Relaxed point defects in GaNaAs2Sr3Te2 (P21/c)

Each is one defect in a periodic cell, named by the atoms that it adds and removes. Nearby atoms may have rearranged, and its site needn't be the most stable one. Unless it was free, the lattice is the bulk crystal's, which may come from another functional.

One Te vacancy (As16Ga8Na8Sr24Te15), relaxed in r2SCAN+rVV10:
71
Lattice="1.3356 9.203 -7.698 0 -18.406 0 -16.6533 -9.203 7.6535" pbc="T T T"
As -0.98 -10.544 -4.989
As -0.969 -1.337 -4.982
As -0.829 -5.555 -4.597
As -0.834 3.649 -4.59
Te -4.958 -12.682 -4.185
Te -4.931 -7.992 -4.177
Te -4.932 -3.475 -4.214
Te -4.943 1.174 -4.186
Ga -0.352 -12.55 -3.436
Na -0.388 -8.143 -3.366
Ga -0.333 -3.353 -3.446
Na -0.369 1.064 -3.359
Sr -3.214 -10.331 -2.645
Sr -3.207 -1.13 -2.64
Sr -3.186 -14.919 -2.534
Sr -3.176 -5.706 -2.524
Sr -7.353 -8.058 -1.954
Sr -7.349 1.132 -1.954
Sr -7.325 -12.671 -1.888
Sr -7.299 -3.464 -1.941
Sr -11.465 -1.1 -1.373
Sr -11.495 -10.356 -1.344
Sr -11.438 -5.732 -1.264
Sr -11.42 -14.864 -1.207
As -1.644 -12.46 -1.139
As -1.641 -3.26 -1.139
As -1.498 -17.457 -0.748
As -1.509 -8.243 -0.75
Na -14.256 -12.741 -0.518
Ga -14.305 -7.948 -0.455
Ga -14.297 -17.153 -0.45
Te -5.603 -10.333 -0.362
Te -5.605 -1.132 -0.355
Te -5.584 -15.013 -0.321
Te -5.595 -5.804 -0.316
Te -9.721 -17.266 0.32
Te -9.728 -8.104 0.314
Te -9.731 -3.402 0.275
Ga -1.021 -10.445 0.412
Ga -1.015 -1.256 0.406
Na -1.058 -14.866 0.477
Na -1.06 -5.654 0.487
As -13.828 -10.144 0.709
As -13.813 -0.957 0.696
As -13.673 -15.155 1.099
As -13.673 -5.935 1.09
Sr -3.867 -12.675 1.208
Sr -3.888 -3.475 1.219
Sr -3.844 -17.307 1.323
Sr -3.848 -8.102 1.326
Sr -7.976 -19.55 1.919
Sr -8.009 -14.931 1.884
Sr -7.985 -10.39 1.875
Sr -8.025 -5.75 1.905
Sr -12.111 -12.692 2.412
Sr -12.148 -3.498 2.478
Sr -12.113 -17.287 2.607
Sr -12.115 -8.062 2.603
Na -14.93 -19.462 3.317
Na -14.919 -10.247 3.334
Ga -14.964 -15.064 3.392
Ga -14.966 -5.84 3.4
Te -10.384 -14.919 4.135
Te -10.394 -10.42 4.093
Te -10.408 -19.629 4.164
Te -10.394 -5.714 4.194
As -14.46 -12.849 4.522
As -14.488 -22.044 4.552
As -14.337 -17.077 4.952
As -14.313 -7.824 4.969
Na -15.585 -12.745 7.147
